Relaxed point defects in SrLaInS4 (Pnma)

Each is one defect in a periodic cell, named by the atoms that it adds and removes. Nearby atoms may have rearranged, and its site needn't be the most stable one. Unless it was free, the lattice is the bulk crystal's, which may come from another functional.

One interstitial Sr atom (In12La12S48Sr13, charge +2), loosely relaxed in r2SCAN+rVV10:
85
Lattice="11.4673 0 0 0 12.1923 0 0 0 14.4928" pbc="T T T"
S 1.601 3.036 0.041
S 1.634 7.106 0.04
S 1.639 11.196 0.04
S 5.026 3.056 1.168
La 7.078 1.048 1.314
S 4.999 7.155 1.317
S 5.017 11.188 1.314
La 7.02 5.101 1.391
In 10.924 3.064 1.541
In 10.896 7.099 1.523
In 10.887 11.198 1.508
La 6.945 9.16 1.597
Sr 3.005 1.055 2.13
Sr 2.999 5.045 2.119
Sr 2.895 9.159 2.069
S 8.591 3.079 2.605
S 8.568 7.131 2.667
S 8.56 11.203 2.654
S 0.143 1.014 2.95
S 0.102 9.157 2.938
S 0.139 5.091 2.959
S 5.973 1.235 4.026
S 5.889 5.107 4.124
S 2.768 7.097 4.223
S 2.853 11.163 4.324
S 2.841 3.052 4.358
S 6.044 9.213 4.55
Sr 8.911 1.082 4.809
Sr 9.038 9.178 4.789
Sr 8.832 5.069 4.867
In 5.157 11.502 5.288
In 5.121 3.12 5.57
In 4.912 6.964 5.558
La 1.37 1.024 5.708
La 1.347 5.094 5.719
La 1.333 9.113 5.731
S 10.854 11.211 5.834
S 10.819 3.063 5.854
S 10.79 7.095 5.855
S 7.617 11.609 6.911
S 7.411 3.057 7.023
S 7.503 6.753 7.006
S 4.239 0.866 7.211
S 4.162 4.926 7.26
S 3.693 8.622 7.265
Sr 6.367 9.237 7.72
S 0.74 1.037 8.473
S 0.698 5.067 8.481
S 0.583 9.155 8.523
In 6.51 1.11 8.641
La 10.156 3.052 8.621
La 10.117 7.072 8.61
La 10.147 11.232 8.589
In 6.492 4.982 8.671
Sr 2.7 3.059 9.416
Sr 2.532 7.101 9.518
Sr 2.569 11.138 9.456
S 8.672 1.008 10.038
S 8.673 5.082 10.05
S 8.593 9.152 10.032
S 5.62 3.028 10.122
S 5.429 11.249 10.097
S 5.424 6.931 10.215
In 6.219 9.101 10.795
S 11.359 3.047 11.371
S 11.435 7.119 11.378
S 11.46 11.183 11.365
S 2.94 1.04 11.635
S 2.919 5.027 11.679
S 3.046 9.142 11.696
Sr 8.505 3.052 12.216
Sr 8.709 11.237 12.35
Sr 8.691 7.041 12.374
In 0.649 1.062 12.809
In 0.625 5.041 12.821
In 0.652 9.149 12.821
La 4.534 3.038 12.895
S 6.497 0.952 13.052
S 6.498 5.122 13.115
La 4.348 7.006 13.073
La 4.351 11.273 13.059
S 6.501 9.149 13.216
S 9.921 1.02 14.295
S 9.93 5.093 14.304
S 9.958 9.158 14.291

One interstitial La atom (In12La13S48Sr12, charge +3), loosely relaxed in r2SCAN+rVV10:
85
Lattice="11.4673 0 0 0 12.1923 0 0 0 14.4928" pbc="T T T"
S 1.482 3.017 0.03
S 1.505 7.103 0.039
S 2.051 11.122 0.171
La 10.842 11.199 0.533
S 4.989 3.066 1.28
S 5.001 7.096 1.281
S 5.183 11.176 1.343
La 7.046 1.077 1.416
La 7.023 5.078 1.425
La 7.056 9.091 1.415
In 10.677 3.168 1.485
In 10.691 6.999 1.491
Sr 3.029 5.083 2.23
Sr 3.161 0.976 2.265
Sr 3.171 9.172 2.276
S 8.523 7.114 2.848
S 8.641 11.179 2.782
S 0.284 1.099 2.864
S 8.517 3.051 2.853
S 0.116 5.077 2.935
S 0.292 9.047 2.888
In 10.997 11.17 3.672
S 5.739 1.005 4.175
S 5.835 5.085 4.172
S 5.743 9.162 4.177
S 2.79 3.076 4.452
S 2.795 7.081 4.459
S 2.645 11.174 4.494
Sr 8.688 5.081 5.033
Sr 8.481 1.079 5.17
Sr 8.482 9.079 5.175
In 5.087 3.091 5.602
In 5.088 7.076 5.61
In 5.049 11.18 5.649
La 1.206 5.078 5.704
La 1.388 1.121 5.886
S 10.705 2.98 5.863
S 10.704 7.176 5.87
La 1.387 9.034 5.89
S 10.684 11.177 6.05
S 7.257 3.026 7.103
S 7.258 7.137 7.107
S 7.246 11.179 7.108
S 4.085 1.003 7.339
S 4.122 5.076 7.335
S 4.084 9.15 7.34
S 0.684 5.081 8.459
S 0.699 0.995 8.627
La 10.123 3.062 8.623
La 10.132 7.105 8.633
S 0.702 9.172 8.63
In 6.304 1.025 8.814
In 6.251 5.081 8.847
In 6.303 9.126 8.819
La 10.214 11.177 8.883
Sr 2.707 3.085 9.427
Sr 2.705 7.078 9.43
Sr 2.829 11.177 9.362
S 8.586 5.085 9.889
S 8.636 1.029 9.965
S 8.635 9.135 9.971
S 5.612 11.173 10.247
S 5.571 3.034 10.25
S 5.57 7.123 10.255
S 11.23 3.191 11.344
S 11.245 7.003 11.356
S 2.907 0.999 11.599
S 2.905 9.156 11.598
S 2.874 5.08 11.667
S 11.136 11.19 11.989
Sr 8.305 3.095 12.116
Sr 8.319 7.069 12.127
Sr 8.123 11.182 12.062
In 0.674 1.316 12.654
In 0.691 8.864 12.707
In 0.6 5.088 12.882
La 4.371 3.051 13.008
La 4.376 7.11 13.011
S 6.375 5.08 13.149
La 4.404 11.17 13.053
S 6.369 1.048 13.152
S 6.381 9.113 13.152
S 9.643 1.383 14.233
S 9.676 8.8 14.237
S 9.781 5.089 14.332

One interstitial La atom (In12La13S48Sr12, charge +2, atomic moments summing to 0.6 μB), loosely relaxed in r2SCAN+rVV10:
85
Lattice="11.4673 0 0 0 12.1923 0 0 0 14.4928" pbc="T T T"
S 1.552 7.077 0.005
S 2.054 11.129 0.177
La 10.836 11.194 0.554
S 4.984 3.065 1.282
S 4.996 7.094 1.283
La 7.05 1.063 1.417
La 7.018 5.078 1.431
La 7.057 9.099 1.415
S 5.17 11.174 1.353
In 10.688 3.176 1.483
In 10.696 6.988 1.49
Sr 3.015 5.081 2.217
Sr 3.145 0.981 2.26
Sr 3.153 9.163 2.27
S 8.502 3.05 2.848
S 8.502 7.109 2.848
S 8.668 11.177 2.791
S 0.26 1.148 2.855
S 0.263 8.997 2.876
S 0.121 5.076 2.951
In 11.067 11.17 3.675
S 5.746 1.014 4.177
S 5.831 5.084 4.184
S 5.751 9.152 4.179
S 2.789 3.078 4.456
S 2.793 7.08 4.463
S 2.663 11.172 4.495
Sr 8.69 5.079 5.017
Sr 8.495 1.076 5.153
Sr 8.498 9.08 5.157
In 5.084 3.089 5.609
In 5.086 7.08 5.616
In 5.056 11.178 5.638
La 1.201 5.08 5.699
La 1.374 1.113 5.869
S 10.703 2.984 5.869
S 10.699 7.17 5.879
La 1.368 9.043 5.873
S 10.658 11.178 6.075
S 7.266 3.03 7.101
S 7.264 7.136 7.105
S 7.236 11.179 7.104
S 4.074 1.019 7.343
S 4.124 5.077 7.338
S 4.074 9.134 7.343
S 0.684 5.08 8.457
S 0.705 1.006 8.618
La 10.118 3.06 8.628
La 10.129 7.106 8.642
S 0.707 9.162 8.621
In 6.301 1.025 8.811
In 6.253 5.082 8.847
In 6.301 9.129 8.814
La 10.237 11.178 8.919
Sr 2.709 3.083 9.424
Sr 2.706 7.081 9.429
Sr 2.826 11.178 9.365
S 8.584 5.084 9.896
S 8.629 1.027 9.969
S 8.631 9.138 9.975
S 5.571 3.035 10.245
S 5.57 7.125 10.249
S 5.613 11.174 10.245
S 11.23 3.189 11.346
S 11.246 7.006 11.36
S 2.906 1 11.595
S 2.886 5.078 11.636
S 2.908 9.158 11.592
S 11.158 11.195 11.949
Sr 8.308 3.093 12.131
Sr 8.322 7.073 12.14
Sr 8.147 11.183 12.095
In 0.673 1.317 12.678
In 0.693 8.872 12.727
In 0.618 5.09 12.871
La 4.363 3.052 13.009
La 4.365 7.109 13.012
S 6.36 1.047 13.146
S 6.375 5.081 13.15
S 6.372 9.111 13.146
La 4.401 11.17 13.055
S 9.606 1.373 14.255
S 9.783 5.088 14.32
S 9.63 8.802 14.261
S 1.531 3.055 14.485

One interstitial In atom (In13La12S48Sr12, charge +3), loosely relaxed in r2SCAN+rVV10:
85
Lattice="11.4673 0 0 0 12.1923 0 0 0 14.4928" pbc="T T T"
In 0.523 9.116 0.055
S 1.627 3.036 0.153
S 1.68 6.956 0.169
S 1.636 11.308 0.188
S 5.037 3.048 1.345
S 5.057 7.113 1.322
S 5.051 11.18 1.321
La 7.09 9.147 1.436
La 7.048 1.028 1.486
La 7.044 5.069 1.486
In 10.825 3.044 1.594
In 10.764 11.508 1.844
In 10.737 6.769 1.889
Sr 3.122 1.029 2.365
Sr 3.128 5.069 2.366
Sr 3.279 9.145 2.453
S 0.215 9.123 2.669
S 8.562 3.053 2.832
S 8.506 7.12 2.906
S 8.534 11.169 2.882
S 0.219 1.163 3.144
S 0.229 4.92 3.146
S 5.852 1.006 4.222
S 5.847 5.091 4.227
S 5.835 9.147 4.227
S 2.803 7.118 4.539
S 2.797 11.169 4.535
S 2.852 3.049 4.566
Sr 8.716 1.041 5.083
Sr 8.707 5.051 5.097
Sr 8.639 9.149 5.143
In 5.167 3.047 5.65
In 5.131 7.101 5.675
In 5.131 11.193 5.67
La 1.319 1.025 5.866
La 1.319 5.071 5.872
S 10.771 7.158 5.881
La 1.327 9.142 5.853
S 10.774 11.129 5.882
S 10.745 3.047 5.998
S 7.305 3.05 7.137
S 7.335 7.133 7.142
S 7.336 11.168 7.14
S 4.166 0.994 7.386
S 4.163 5.096 7.392
S 4.145 9.144 7.384
S 0.738 0.996 8.601
S 0.737 5.102 8.606
La 10.087 7.04 8.633
La 10.086 11.25 8.632
La 10.212 3.05 8.75
S 0.718 9.149 8.685
In 6.334 1.05 8.862
In 6.329 5.045 8.87
In 6.367 9.142 8.86
Sr 2.886 7.052 9.381
Sr 2.89 11.241 9.378
Sr 2.737 3.046 9.495
S 8.625 1.048 9.999
S 8.624 5.049 10.001
S 8.724 9.144 9.995
S 5.595 3.046 10.318
S 5.673 7.112 10.308
S 5.676 11.176 10.307
In 0.481 9.151 11.292
S 11.165 6.903 11.426
S 11.157 11.393 11.423
S 11.286 3.06 11.549
S 2.916 9.147 11.646
S 2.897 1.003 11.715
S 2.906 5.085 11.707
Sr 8.37 3.046 12.212
Sr 8.321 7.113 12.186
Sr 8.319 11.177 12.18
In 0.666 1.107 12.963
In 0.681 4.996 12.971
La 4.428 11.198 13.05
La 4.416 3.045 13.068
La 4.43 7.091 13.05
S 6.447 1.025 13.214
S 6.449 5.068 13.213
S 6.386 9.147 13.175
S 9.599 9.147 14.126
S 9.922 1.017 14.474
S 9.934 5.105 14.485

One interstitial In atom (In13La12S48Sr12, charge +1), relaxed in r2SCAN+rVV10:
85
Lattice="11.4673 0 0 0 12.1923 0 0 0 14.4928" pbc="T T T"
S 1.565 3.017 0.084
S 1.568 7.105 0.091
S 1.585 11.157 0.096
S 4.985 3.04 1.241
S 4.981 7.109 1.281
La 7.061 9.097 1.349
La 7.059 1.046 1.358
S 5.001 11.163 1.364
La 6.976 5.082 1.45
In 10.863 3.065 1.558
In 10.851 7.068 1.574
In 10.85 11.166 1.592
Sr 2.902 1.057 2.095
Sr 2.882 9.085 2.099
Sr 2.973 5.064 2.161
S 8.56 3.076 2.672
S 8.555 7.094 2.706
S 8.506 11.163 2.695
S 0.078 1.026 2.993
S 0.12 5.067 3.014
S 0.056 9.11 3.003
S 5.99 1.239 4.058
S 5.992 8.912 4.061
S 5.898 5.099 4.246
S 2.662 11.157 4.218
S 2.807 3.056 4.363
S 2.8 7.093 4.356
In 5.141 11.168 4.498
Sr 8.899 1.036 4.852
Sr 8.825 5.061 4.912
Sr 8.844 9.156 4.914
In 5.052 3.121 5.651
In 5.022 7.062 5.68
La 1.349 1.028 5.753
La 1.337 5.078 5.769
La 1.327 9.099 5.776
S 10.79 3.046 5.901
S 10.739 7.093 5.905
S 10.832 11.157 5.876
S 7.379 3.238 7.12
S 7.762 11.739 7.132
S 7.286 7.255 7.182
In 5.131 11.167 7.159
S 4.123 5.077 7.333
S 4.042 1.385 7.398
S 3.911 8.743 7.442
S 0.705 1.018 8.521
S 0.683 5.071 8.532
S 0.642 9.122 8.545
La 10.151 3.048 8.67
La 10.121 7.113 8.67
La 10.135 11.201 8.662
In 6.62 1.268 8.811
In 6.373 5.038 8.788
In 6.344 8.797 9.071
Sr 2.662 3.054 9.516
Sr 2.59 7.067 9.556
Sr 2.443 11.139 9.652
S 5.442 11.101 9.769
S 8.651 5.086 10.035
S 8.63 9.158 10.069
S 8.732 1.04 10.175
S 5.611 3.058 10.269
S 5.521 6.898 10.355
S 11.359 3.04 11.427
S 11.343 7.11 11.424
S 11.373 11.165 11.45
S 2.932 0.993 11.73
S 2.924 9.12 11.748
S 2.898 5.05 11.753
Sr 8.496 3.069 12.285
Sr 8.479 7.094 12.27
Sr 8.562 11.164 12.332
In 0.575 5.068 12.848
In 0.601 1.028 12.876
In 0.593 9.114 12.882
La 4.471 3.035 12.988
S 6.436 0.934 13.078
La 4.413 7.072 13.055
S 6.416 9.173 13.062
La 4.398 11.159 13.076
S 6.478 5.07 13.179
S 9.864 0.997 14.338
S 9.89 5.085 14.327
S 9.855 9.144 14.328

One interstitial In atom (In13La12S48Sr12, charge +2, atomic moments summing to 0.6 μB), loosely relaxed in r2SCAN+rVV10:
85
Lattice="11.4673 0 0 0 12.1923 0 0 0 14.4928" pbc="T T T"
S 1.562 3.025 0.082
S 1.568 7.108 0.092
S 1.588 11.161 0.1
La 7.089 1.069 1.349
S 4.988 3.035 1.254
S 4.988 7.13 1.297
La 6.978 5.086 1.449
La 7.089 9.083 1.355
S 5.01 11.17 1.431
In 10.864 3.076 1.559
In 10.852 7.071 1.574
In 10.839 11.171 1.584
Sr 2.861 1.078 2.077
Sr 2.849 9.078 2.089
Sr 2.984 5.074 2.172
S 8.565 3.085 2.682
S 8.559 7.089 2.714
S 8.489 11.171 2.707
S 0.062 1.025 3.001
S 0.127 5.074 3.015
S 0.047 9.123 3.011
S 6.023 1.265 4.086
S 6.024 8.93 4.117
S 5.905 5.101 4.248
In 5.167 11.196 4.217
S 2.692 11.168 4.258
S 2.816 3.053 4.375
S 2.812 7.107 4.377
Sr 8.894 1.036 4.864
Sr 8.824 5.065 4.918
Sr 8.86 9.156 4.92
In 5.051 3.136 5.658
In 5.036 7.046 5.682
La 1.332 1.036 5.755
La 1.329 5.079 5.763
La 1.309 9.111 5.765
S 10.777 3.053 5.912
S 10.74 7.093 5.915
S 10.817 11.172 5.883
S 7.338 3.17 7.13
In 5.113 11.144 7.099
S 7.638 11.561 7.055
S 7.265 7.24 7.199
S 4.119 5.081 7.348
S 4.041 1.268 7.353
S 3.954 8.876 7.382
S 0.692 1.016 8.523
S 0.696 5.076 8.534
S 0.651 9.127 8.536
La 10.159 3.056 8.682
La 10.13 7.102 8.682
La 10.129 11.187 8.656
In 6.602 1.226 8.839
In 6.371 5.035 8.814
In 6.404 8.82 9.108
Sr 2.658 3.042 9.517
Sr 2.606 7.086 9.548
Sr 2.446 11.15 9.651
S 5.451 11.113 9.775
S 8.644 5.082 10.041
S 8.727 1.02 10.142
S 8.666 9.156 10.1
S 5.59 3.044 10.261
S 5.509 6.923 10.348
S 11.357 3.036 11.425
S 11.355 7.11 11.425
S 11.372 11.166 11.444
S 2.934 0.99 11.734
S 2.897 5.056 11.739
S 2.929 9.129 11.745
Sr 8.492 3.062 12.283
Sr 8.494 7.088 12.291
Sr 8.562 11.165 12.344
In 0.581 5.068 12.844
In 0.601 1.026 12.869
In 0.597 9.116 12.878
La 4.459 3.043 12.997
S 6.427 0.93 13.083
La 4.409 7.076 13.061
S 6.415 9.181 13.081
La 4.385 11.158 13.092
S 6.472 5.071 13.178
S 9.866 0.996 14.339
S 9.894 5.083 14.331
S 9.862 9.15 14.339

S in place of one Sr atom (In12La12S49Sr11, charge +2), loosely relaxed in r2SCAN+rVV10:
84
Lattice="11.4673 0 0 0 12.1923 0 0 0 14.4928" pbc="T T T"
S 1.544 3.194 0.066
S 1.561 7.112 0.13
S 1.538 11.03 0.067
S 5.018 7.114 1.336
S 5.011 11.129 1.343
S 5.01 3.089 1.353
In 10.792 3.253 1.374
La 7.033 9.153 1.447
In 10.787 10.978 1.376
La 7.042 5.062 1.469
La 6.871 1.012 1.551
In 10.849 7.116 1.626
Sr 2.979 5.074 2.122
Sr 2.976 9.153 2.128
S 8.663 2.977 2.778
S 8.546 7.114 2.808
S 8.656 11.244 2.774
S 0.395 1.018 3.026
S 0.125 5.071 3.047
S 0.127 9.158 3.047
S 2.392 1.024 3.054
S 5.838 5.009 4.205
S 5.83 9.225 4.198
S 5.927 1.02 4.347
S 2.86 2.753 4.253
S 2.866 11.474 4.254
S 2.828 7.111 4.455
Sr 8.774 5.061 4.99
Sr 8.765 9.165 4.981
Sr 8.731 1.016 5.114
In 5.158 7.119 5.518
La 1.286 5.067 5.749
La 1.289 9.158 5.749
In 5.303 3.036 5.771
In 5.293 11.194 5.771
S 10.817 2.985 5.946
S 10.782 7.116 5.929
S 10.814 11.238 5.942
La 1.328 1.015 6.07
S 7.235 7.119 7.084
S 7.449 3.09 7.188
S 4.064 4.866 7.24
S 4.067 9.343 7.249
S 7.443 11.148 7.187
S 4.153 1.007 7.36
S 0.731 5.08 8.516
S 0.728 9.147 8.515
S 0.717 1.016 8.711
La 10.162 3.065 8.749
La 10.18 7.111 8.719
La 10.158 11.161 8.745
In 6.34 5.081 8.83
In 6.339 9.136 8.833
In 6.335 1.009 8.964
Sr 2.724 3.07 9.547
Sr 2.638 7.115 9.546
Sr 2.723 11.155 9.549
S 8.653 1.018 10.045
S 8.637 5.107 10.018
S 8.637 9.115 10.018
S 5.514 7.107 10.174
S 5.607 3.066 10.289
S 5.606 11.152 10.292
S 11.301 3.073 11.461
S 11.348 7.114 11.468
S 11.297 11.152 11.459
S 2.951 5.079 11.721
S 2.949 9.142 11.726
S 2.911 1.019 11.763
Sr 8.414 11.166 12.248
Sr 8.417 3.06 12.251
Sr 8.443 7.11 12.252
In 0.592 1.014 12.833
In 0.649 5.082 12.887
In 0.645 9.145 12.887
La 4.45 7.108 13.046
La 4.425 3.044 13.116
La 4.419 11.184 13.111
S 6.468 1.016 13.235
S 6.449 5.083 13.179
S 6.442 9.139 13.169
S 10.007 1.021 14.446
S 9.807 5.143 14.358
S 9.804 9.086 14.355

S in place of one Sr atom (In12La12S49Sr11, charge -2), loosely relaxed in r2SCAN+rVV10:
84
Lattice="11.4673 0 0 0 12.1923 0 0 0 14.4928" pbc="T T T"
S 1.478 3.139 0.003
S 1.496 11.024 0.015
S 1.57 7.072 0.117
S 5.046 3.136 1.253
S 4.951 7.085 1.329
S 4.955 11.13 1.34
La 7.041 5.089 1.386
La 6.951 9.129 1.446
La 6.829 1.011 1.5
In 10.789 11.078 1.504
In 10.857 2.979 1.568
In 10.837 7.085 1.563
Sr 2.96 9.214 2.249
Sr 2.984 4.985 2.261
S 8.52 3.037 2.705
S 8.543 7.123 2.749
S 8.472 11.139 2.697
S 11.366 0.883 2.946
S 0.084 5.059 3.011
S 0.09 9.111 3.017
S 2.569 2.308 3.411
S 5.935 5.093 4.22
S 5.999 0.93 4.312
S 5.869 9.092 4.273
S 2.808 7.094 4.471
S 2.893 11.066 4.579
Sr 8.882 0.977 4.862
Sr 8.781 5.089 4.935
Sr 8.738 9.154 4.969
S 3.152 3.307 5.109
La 1.323 1.002 5.476
In 5.555 2.974 5.658
In 5.11 7.069 5.69
In 5.159 11.117 5.737
La 1.175 5.154 5.784
La 1.314 9.14 5.797
S 10.758 3.054 5.862
S 10.76 11.144 5.889
S 10.679 7.15 5.951
S 7.511 3.186 7.169
S 7.353 7.112 7.166
S 7.4 11.073 7.172
S 4.162 9.103 7.437
S 4.339 0.932 7.463
S 4.17 5.178 7.453
S 0.795 1.008 8.401
S 0.722 5.094 8.553
S 0.732 9.121 8.564
La 10.212 3.023 8.663
La 10.147 7.107 8.736
La 10.2 11.175 8.666
In 6.393 9.105 8.845
In 6.372 5.101 8.882
In 6.338 0.903 9.008
Sr 2.768 3.031 9.393
Sr 2.751 11.17 9.449
Sr 2.77 7.108 9.468
S 8.663 1.001 10.012
S 8.681 5.05 10.04
S 8.688 9.151 10.048
S 5.63 3.034 10.295
S 5.655 7.113 10.327
S 5.621 11.08 10.37
S 11.309 3.037 11.386
S 11.314 11.173 11.392
S 11.33 7.103 11.486
S 2.89 1.004 11.686
S 2.914 5.058 11.663
S 2.918 9.127 11.683
Sr 8.436 3.031 12.258
Sr 8.423 7.105 12.253
Sr 8.43 11.16 12.266
In 0.568 1.009 12.839
In 0.599 5.041 12.888
In 0.606 9.158 12.879
La 4.398 3.033 13.049
La 4.383 7.09 13.046
S 6.424 5.085 13.121
La 4.36 11.167 13.106
S 6.41 0.989 13.179
S 6.406 9.12 13.178
S 9.843 1.007 14.258
S 9.799 5.105 14.338
S 9.798 9.12 14.331

S in place of one Sr atom (In12La12S49Sr11, charge -4), loosely relaxed in r2SCAN+rVV10:
84
Lattice="11.4673 0 0 0 12.1923 0 0 0 14.4928" pbc="T T T"
S 1.429 3.352 0.022
S 1.437 10.868 0.018
S 1.575 7.11 0.17
S 3.575 1.015 0.536
La 7.124 5.152 1.38
S 4.992 7.114 1.358
La 7.125 9.071 1.38
S 5.042 3.511 1.456
S 5.046 10.717 1.458
In 10.85 2.981 1.58
In 10.83 7.107 1.571
In 10.839 11.219 1.561
La 6.164 1.021 1.696
Sr 2.894 5.095 2.226
Sr 2.894 9.131 2.226
S 8.478 2.969 2.604
S 8.474 11.255 2.604
S 8.584 7.113 2.863
S 0.129 1.003 3.022
S 0.037 5.055 3.058
S 0.038 9.158 3.056
S 5.939 5.125 4.33
S 5.938 9.102 4.331
S 2.833 7.111 4.513
S 5.995 1.019 4.552
S 2.882 3.125 4.552
S 2.881 11.1 4.554
Sr 8.937 1.013 4.749
Sr 8.79 5.027 4.953
Sr 8.787 9.195 4.955
La 1.405 1.018 5.631
In 5.133 3.127 5.744
In 5.175 7.113 5.717
In 5.134 11.102 5.742
La 1.3 5.083 5.79
La 1.299 9.137 5.789
S 10.759 3.041 5.919
S 10.761 11.181 5.921
S 10.717 7.11 5.951
S 7.35 3.145 7.214
S 7.39 7.12 7.218
S 7.349 11.094 7.216
S 4.138 1.013 7.486
S 4.137 5.115 7.452
S 4.139 9.103 7.451
S 0.736 1.016 8.45
S 0.71 9.126 8.55
S 0.711 5.099 8.55
La 10.161 3.035 8.695
La 10.127 7.111 8.714
La 10.16 11.191 8.696
In 6.307 1.011 8.941
In 6.373 5.059 8.909
In 6.374 9.164 8.907
Sr 2.71 3.057 9.511
Sr 2.719 7.113 9.54
Sr 2.71 11.167 9.513
S 8.643 1.017 10.036
S 8.683 5.064 10.073
S 8.684 9.16 10.071
S 5.596 3.04 10.346
S 5.624 7.112 10.301
S 5.597 11.178 10.349
S 11.317 3.057 11.377
S 11.318 11.171 11.374
S 11.337 7.116 11.462
S 2.878 1.017 11.622
S 2.927 5.076 11.726
S 2.932 9.143 11.726
Sr 8.455 3.039 12.331
Sr 8.414 7.114 12.257
Sr 8.452 11.185 12.327
In 0.672 1.017 12.84
In 0.581 5.085 12.872
In 0.582 9.147 12.865
S 6.437 5.093 13.125
La 4.421 7.106 13.086
S 6.433 9.127 13.128
La 4.36 2.956 13.241
La 4.357 11.269 13.24
S 6.592 1.016 13.31
S 10.068 1.016 14.262
S 9.771 5.206 14.324
S 9.78 9.056 14.33

S in place of one Sr atom (In12La12S49Sr11, charge +1, atomic moments summing to 0.7 μB), loosely relaxed in r2SCAN+rVV10:
84
Lattice="11.4673 0 0 0 12.1923 0 0 0 14.4928" pbc="T T T"
S 1.534 3.213 0.06
S 1.559 7.112 0.119
S 1.532 11.015 0.053
S 4.964 3.132 1.346
S 5.009 7.14 1.339
In 10.752 3.212 1.408
La 7.04 9.174 1.445
In 10.795 10.98 1.371
S 5.004 11.135 1.367
La 7.015 5.081 1.454
La 6.815 1.036 1.579
In 10.843 7.118 1.601
Sr 2.959 5.14 2.131
Sr 3.001 9.237 2.262
S 2.346 1.716 2.739
S 8.591 2.993 2.772
S 8.552 7.11 2.788
S 8.663 11.277 2.752
S 0.413 1.209 2.971
S 0.106 5.069 3.024
S 0.106 9.154 3.03
S 5.874 5.027 4.24
S 5.921 9.142 4.237
S 5.883 1.016 4.343
S 2.849 3.005 4.325
S 2.839 7.089 4.469
S 2.847 11.149 4.576
Sr 8.775 5.054 4.989
Sr 8.801 9.165 4.961
Sr 8.71 1.011 5.117
In 5.157 7.098 5.612
In 5.138 11.122 5.689
In 5.315 3.025 5.772
La 1.258 5.093 5.771
La 1.319 9.122 5.79
La 1.409 0.968 5.917
S 10.82 2.986 5.924
S 10.736 7.099 5.934
S 10.797 11.226 5.909
S 7.304 7.03 7.139
S 7.46 3.054 7.176
S 7.331 11.162 7.165
S 4.105 4.886 7.274
S 4.164 1.036 7.41
S 4.161 9.088 7.394
S 0.739 5.081 8.548
S 0.727 9.139 8.547
S 0.744 0.99 8.624
La 10.196 3.039 8.721
La 10.17 7.105 8.714
La 10.164 11.155 8.703
In 6.361 0.969 8.929
In 6.378 5.069 8.855
In 6.337 9.106 8.86
Sr 2.745 3.043 9.507
Sr 2.713 7.114 9.503
Sr 2.738 11.151 9.522
S 8.677 1.003 10.045
S 8.679 5.071 10.039
S 8.636 9.126 10.01
S 5.633 3.04 10.288
S 5.591 7.066 10.266
S 5.61 11.15 10.319
S 11.293 11.134 11.431
S 11.316 3.056 11.479
S 11.331 7.116 11.467
S 2.94 5.077 11.705
S 2.945 9.135 11.708
S 2.901 1.002 11.752
Sr 8.413 3.048 12.244
Sr 8.41 7.106 12.231
Sr 8.408 11.16 12.238
In 0.583 0.968 12.816
In 0.635 5.11 12.878
In 0.64 9.137 12.874
La 4.419 3.036 13.09
La 4.43 7.113 13.055
La 4.417 11.175 13.12
S 6.464 1.015 13.246
S 6.435 5.076 13.173
S 6.438 9.135 13.166
S 9.803 5.114 14.339
S 9.797 9.078 14.337
S 10.005 0.987 14.412

S in place of one Sr atom (In12La12S49Sr11, charge -1, atomic moments summing to 0.7 μB), loosely relaxed in r2SCAN+rVV10:
84
Lattice="11.4673 0 0 0 12.1923 0 0 0 14.4928" pbc="T T T"
S 1.528 11.022 0.028
S 1.573 7.084 0.128
S 4.997 3.133 1.305
S 4.973 7.103 1.339
La 7.018 5.086 1.435
La 7 9.152 1.444
S 4.976 11.118 1.355
La 6.801 1.018 1.549
In 10.812 3.073 1.494
In 10.842 11.095 1.487
In 10.851 7.099 1.588
Sr 2.925 5.011 2.186
Sr 2.976 9.208 2.253
S 8.531 3.019 2.725
S 8.563 11.21 2.722
S 8.552 7.118 2.766
S 0.037 0.998 2.942
S 0.088 5.051 3.035
S 0.101 9.132 3.032
S 2.48 2.028 3.111
S 5.925 5.06 4.258
S 5.907 9.116 4.256
S 5.953 0.995 4.35
S 2.825 7.099 4.464
S 2.878 11.055 4.589
S 3.015 3.25 4.678
Sr 8.834 1.016 4.955
Sr 8.791 5.064 4.955
Sr 8.774 9.163 4.966
La 1.375 0.969 5.614
In 5.132 7.083 5.649
In 5.16 11.13 5.702
In 5.386 3.014 5.776
La 1.231 5.155 5.807
La 1.313 9.122 5.804
S 10.817 3.038 5.884
S 10.775 11.176 5.906
S 10.695 7.125 5.957
S 7.505 3.131 7.165
S 7.33 7.085 7.162
S 7.366 11.117 7.169
S 4.15 5.01 7.341
S 4.25 1.011 7.424
S 4.154 9.088 7.416
S 0.785 0.999 8.451
S 0.726 5.096 8.565
S 0.728 9.118 8.567
La 10.199 3.025 8.677
La 10.147 7.108 8.742
La 10.189 11.17 8.686
In 6.366 9.105 8.849
In 6.386 5.078 8.866
In 6.34 0.928 8.955
Sr 2.739 3.031 9.459
Sr 2.756 7.104 9.483
Sr 2.731 11.158 9.483
S 8.658 0.999 10.025
S 8.66 9.147 10.045
S 8.68 5.056 10.052
S 5.629 3.032 10.284
S 5.629 7.084 10.295
S 5.605 11.112 10.338
S 11.313 3.044 11.382
S 11.322 11.165 11.404
S 11.332 7.111 11.491
S 2.897 0.998 11.708
S 2.933 5.067 11.68
S 2.929 9.125 11.698
Sr 8.442 3.03 12.266
Sr 8.428 7.101 12.264
Sr 8.438 11.167 12.274
In 0.575 1.018 12.827
In 0.607 5.056 12.87
In 0.616 9.159 12.891
La 4.404 3.024 13.071
La 4.407 7.093 13.054
La 4.389 11.172 13.114
S 6.435 1 13.217
S 6.43 5.072 13.155
S 6.424 9.125 13.171
S 9.897 1 14.295
S 9.809 9.121 14.347
S 9.802 5.094 14.357
S 1.482 3.177 14.469
